Relaxed structures from a DFT study of an interstitial N2 molecule in amorphous In-Ga-Zn oxide (In:Ga:Zn = 4:1:1)

They can include metastable forms and reference structures, such as a clean host or a free molecule. Learned potentials proposed many of the starting structures, and made any amorphous part.

A periodic cell (Ga12In48N2O102Zn12), relaxed in r2SCAN:
176
Lattice="13.1745 0 0 0 13.1745 0 0 0 13.1745" pbc="T T T"
O 7.038 9.467 0.111
In 7.749 0.365 0.199
In 10.268 3.734 0.261
Zn 3.627 8.689 0.315
In 5.656 11.062 0.334
O 1.198 12.722 0.446
Ga 2.893 0.201 0.473
Ga 10.965 7.138 0.514
O 7.813 6.586 0.581
O 12.768 7.212 0.736
O 1.393 3.424 0.787
O 4.883 7.144 0.84
Ga 6.587 7.918 0.903
Ga 10.73 10.683 0.85
O 6.24 1.818 1.12
In 0.555 5.397 1.229
O 12.633 10.356 1.166
Zn 12.991 2.499 1.343
O 2.107 9.711 1.265
O 3.506 1.656 1.442
O 8.983 1.658 1.369
O 4.059 12.229 1.375
O 11.222 12.441 1.381
O 3.835 4.696 1.558
O 6.998 12.275 1.746
O 11.984 4.265 1.769
O 4.784 9.737 1.855
O 9.214 4.331 1.994
In 0.444 8.633 2.143
In 0.027 12.334 2.124
Zn 5.367 0.361 2.187
In 7.565 3.037 2.188
Ga 2.876 3.197 2.198
O 10.215 7.218 2.196
O 9.682 10.181 2.328
O 1.569 6.735 2.398
Ga 3.23 10.83 2.382
In 10.471 0.808 2.493
In 5.103 5.938 2.61
In 8.413 6.285 2.632
O 12.655 1.16 2.701
O 6.779 7.725 2.767
Zn 8.309 11.461 2.962
O 6.803 4.91 3.179
O 1.805 11.979 3.163
Ga 10.316 8.737 3.287
O 1.455 3.236 3.451
In 10.793 4.279 3.53
O 12.102 8.825 3.595
In 5.556 9.229 3.733
O 4.211 7.442 3.793
O 4.124 3.278 3.856
O 10.349 2.272 4.015
Ga 2.323 7.114 3.976
O 9.545 12.759 4.03
O 4.9 0.427 4.066
O 7.182 2.419 4.173
O 1.552 8.757 4.173
O 3.972 10.822 4.208
O 7.004 10.744 4.299
O 9.382 5.52 4.495
In 13.042 2.088 4.56
Ga 5.373 2.173 4.611
O 9.212 8.332 4.677
In 2.763 12.896 4.781
O 12.37 4.04 4.893
In 2.513 3.773 5.149
In 8.855 1.39 5.226
O 2.718 5.824 5.18
In 7.69 4.623 5.35
Zn 2.475 9.962 5.316
Zn 12.687 8.619 5.4
In 5.817 12.114 5.468
O 12.556 0.291 5.554
In 10.887 12.137 5.63
O 1.786 1.424 5.678
In 4.678 6.684 5.727
O 6.085 8.383 5.696
In 7.987 9.542 5.851
O 5.868 5.115 6.145
Zn 9.742 7.006 6.115
O 7.235 0.344 6.222
O 11.806 10.351 6.211
O 1.664 11.624 6.214
Zn 12.205 5.229 6.335
O 5.196 2.391 6.428
O 11.706 7.154 6.392
O 4.152 12.97 6.482
O 8.42 3.043 6.558
O 9.258 11.057 6.573
O 9.919 0.462 6.842
O 0.978 8.649 6.886
O 3.687 9.833 6.88
Ga 0.519 0.547 7.1
O 6.569 10.843 7.146
O 2.669 3.657 7.17
O 8.452 5.795 7.164
O 3.701 7.215 7.411
In 3.482 1.783 7.465
O 0.608 5.497 7.527
O 9.065 8.513 7.473
In 0.255 10.57 7.525
In 6.837 2.075 7.624
In 5.492 9.064 7.664
In 3.189 11.725 7.809
In 8.184 12.397 7.807
O 12.756 2.012 7.873
O 11.321 4.733 8.033
Zn 6.343 5.444 8.016
Ga 2.608 8.626 8.045
In 12.931 7.329 8.235
In 10.333 10.057 8.176
O 12.706 12.445 8.223
O 2.039 0.437 8.294
In 9.344 4.238 8.269
In 2.648 5.486 8.267
In 11.019 0.942 8.521
O 6.476 7.386 8.588
In 13.101 3.865 8.807
O 12.191 9.338 8.834
O 1.964 10.285 8.855
O 6.986 3.715 8.996
O 7.124 0.584 9.093
O 9.857 11.997 9.145
O 9.63 2.385 9.2
O 4.593 5.349 9.161
O 1.769 7.354 9.183
In 8.541 7.458 9.178
O 4.211 1.863 9.458
O 4.324 8.969 9.451
O 4.116 12.155 9.681
N 7.282 10.676 9.761
O 1.679 4.412 9.852
O 9.273 5.649 9.998
Zn 13.049 12.206 10.14
O 9.776 9.095 10.161
In 5.166 3.695 10.313
In 5.208 7.187 10.333
In 2.494 0.614 10.388
O 12.411 6.962 10.379
O 11.715 0.565 10.511
N 6.514 10.389 10.491
In 5.526 0.309 10.552
In 3.205 10.425 10.588
In 8.206 2.276 10.684
Zn 11.144 5.49 10.747
O 12.151 3.765 10.752
In 11.855 9.008 10.963
O 1.598 11.93 11.004
O 7.545 7.674 11.093
In 1.378 7.141 11.203
In 10.223 12.306 11.219
O 0.98 1.803 11.274
Ga 12.3 2.046 11.423
O 6.211 2.158 11.394
O 12.032 11.11 11.44
O 5.866 5.47 11.556
O 0.791 9.079 11.609
O 8.98 0.682 11.747
O 3.532 7.376 11.709
In 1.729 3.663 11.788
In 8.021 5.69 11.874
O 3.826 3.641 12.014
In 8.705 9.213 12.044
O 3.746 0.68 12.075
O 8.579 3.697 12.194
O 6.376 12.477 12.163
O 4.01 10.251 12.409
O 1.668 5.636 12.578
O 10.441 5.738 12.62
In 0.817 10.82 12.716
O 9.401 11.139 12.74
In 4.001 5.608 12.802
O 10.638 8.778 12.862
Zn 4.82 2.227 12.996
O 11.645 2.187 13.121

A periodic cell (Ga12In48N2O102Zn12), relaxed in HSE06:
176
Lattice="13.1745 0 0 0 13.1745 0 0 0 13.1745" pbc="T T T"
O 7.067 9.457 0.125
In 7.742 0.339 0.201
In 10.284 3.784 0.24
Zn 3.629 8.701 0.338
In 5.666 11.042 0.331
O 1.219 12.711 0.445
Ga 2.911 0.198 0.463
Ga 10.972 7.164 0.516
O 7.726 6.487 0.588
O 1.396 3.455 0.796
O 4.88 7.155 0.83
O 12.761 7.223 0.778
Ga 6.597 7.903 0.89
Ga 10.757 10.712 0.883
O 6.248 1.803 1.117
In 0.558 5.417 1.221
O 12.653 10.379 1.178
O 2.114 9.715 1.286
O 8.965 1.583 1.391
O 3.502 1.667 1.412
Zn 12.978 2.538 1.35
O 4.066 12.223 1.364
O 11.257 12.456 1.43
O 3.862 4.705 1.556
O 7.002 12.247 1.738
O 11.985 4.303 1.779
O 4.801 9.744 1.859
O 9.217 4.284 1.973
In 0.058 12.372 2.124
Zn 5.387 0.333 2.19
In 7.586 2.984 2.203
Ga 2.889 3.204 2.183
O 10.138 7.259 2.153
In 0.45 8.643 2.156
O 9.704 10.2 2.345
O 1.591 6.743 2.373
Ga 3.238 10.835 2.386
In 10.468 0.801 2.525
In 5.144 5.942 2.591
In 8.406 6.229 2.597
O 12.656 1.19 2.711
O 6.783 7.704 2.756
Zn 8.309 11.458 2.983
O 6.81 4.879 3.18
O 1.818 12.008 3.166
Ga 10.3 8.731 3.289
O 1.495 3.233 3.467
In 10.789 4.247 3.53
O 12.09 8.771 3.581
In 5.568 9.217 3.729
O 4.146 3.249 3.843
O 4.237 7.419 3.79
Ga 2.345 7.109 3.949
O 10.273 2.277 3.996
O 4.907 0.394 4.072
O 9.556 12.753 4.06
O 7.173 2.369 4.162
O 1.548 8.731 4.183
O 3.959 10.786 4.199
O 6.996 10.737 4.321
O 9.379 5.507 4.453
Ga 5.377 2.139 4.612
In 13.112 2.085 4.562
O 9.229 8.366 4.714
In 2.772 12.873 4.799
O 12.353 3.996 4.889
In 2.578 3.786 5.129
In 8.841 1.385 5.239
O 2.728 5.829 5.163
In 7.696 4.642 5.347
Zn 2.477 9.943 5.325
Zn 12.667 8.623 5.399
In 5.829 12.106 5.493
O 12.549 0.32 5.567
O 1.796 1.397 5.686
In 4.67 6.694 5.735
O 6.076 8.389 5.707
In 10.893 12.152 5.653
In 7.989 9.553 5.876
O 5.875 5.141 6.13
Zn 9.741 7.025 6.135
O 7.241 0.331 6.235
O 11.823 10.375 6.193
O 1.671 11.608 6.219
Zn 12.21 5.215 6.322
O 5.189 2.356 6.429
O 11.71 7.145 6.403
O 8.387 3.045 6.544
O 4.154 12.941 6.484
O 9.267 11.059 6.606
O 9.919 0.469 6.855
O 0.976 8.656 6.904
O 3.687 9.827 6.9
Ga 0.511 0.55 7.112
O 2.682 3.655 7.138
O 8.454 5.783 7.128
O 6.582 10.825 7.159
O 3.684 7.2 7.415
In 3.473 1.783 7.466
O 0.587 5.495 7.544
O 9.052 8.521 7.512
In 0.255 10.57 7.522
In 6.832 2.08 7.625
In 5.49 9.063 7.668
In 3.179 11.721 7.813
In 8.194 12.411 7.819
O 12.759 1.999 7.914
O 11.305 4.673 7.987
Zn 6.353 5.452 8.004
Ga 2.609 8.626 8.062
In 12.936 7.341 8.226
In 10.325 10.07 8.199
O 12.715 12.439 8.221
O 2.044 0.439 8.297
In 9.331 4.247 8.257
In 2.617 5.466 8.256
In 11.006 0.974 8.527
O 6.47 7.392 8.633
In 13.075 3.866 8.808
O 12.181 9.351 8.821
O 1.965 10.291 8.867
O 6.953 3.724 8.976
O 7.099 0.582 9.077
O 4.556 5.326 9.138
O 9.579 2.387 9.179
O 1.764 7.342 9.189
In 8.54 7.496 9.225
O 9.852 12.011 9.157
O 4.295 8.963 9.438
O 4.196 1.865 9.456
O 4.123 12.158 9.673
O 1.67 4.361 9.828
N 7.257 10.713 9.799
O 9.268 5.662 9.964
Zn 13.049 12.223 10.135
O 9.79 9.149 10.169
In 5.157 3.693 10.296
In 5.091 7.141 10.267
In 2.49 0.628 10.386
O 12.399 6.984 10.354
In 5.525 0.313 10.55
O 11.703 0.589 10.511
N 6.515 10.325 10.496
In 3.221 10.453 10.586
In 8.21 2.274 10.699
O 12.118 3.77 10.727
Zn 11.131 5.513 10.739
In 11.856 9.03 10.949
O 1.605 11.941 11.006
O 7.657 7.682 11.147
In 1.359 7.16 11.202
In 10.227 12.319 11.216
O 0.983 1.821 11.287
Ga 12.304 2.067 11.419
O 6.21 2.17 11.369
O 12.039 11.13 11.433
O 5.85 5.503 11.505
O 0.761 9.079 11.633
O 8.95 0.663 11.739
O 3.504 7.346 11.699
In 1.745 3.675 11.782
In 7.998 5.691 11.854
O 3.835 3.664 12.008
O 3.744 0.685 12.059
In 8.747 9.241 12.07
O 8.613 3.722 12.155
O 6.355 12.478 12.169
O 4.034 10.227 12.392
O 1.626 5.636 12.549
O 10.457 5.765 12.619
In 0.793 10.833 12.707
In 4.009 5.616 12.803
O 9.446 11.157 12.755
O 10.668 8.793 12.853
Zn 4.826 2.226 12.991
O 11.645 2.24 13.11
